Relaxed structures: AuAl2 with Ga on 6 of 14 Al sites

The cell and atoms relaxed within their starting symmetry. The learned potential PET-MAD chose the sites of any additives.

The crystal (Al8Au7Ga6), relaxed in r2SCAN:
{"group": "R-3", "cell": {"a": 11.278, "c": 10.46}, "sites": [["Al", "6c", 0, 0, 0.2505], ["Al", "18f", 0.0469, 0.2386, 0.9168], ["Au", "3b", 0, 0, 0.5], ["Au", "18f", 0.0447, 0.2338, 0.1644], ["Ga", "18f", 0.0478, 0.2394, 0.4162]]}
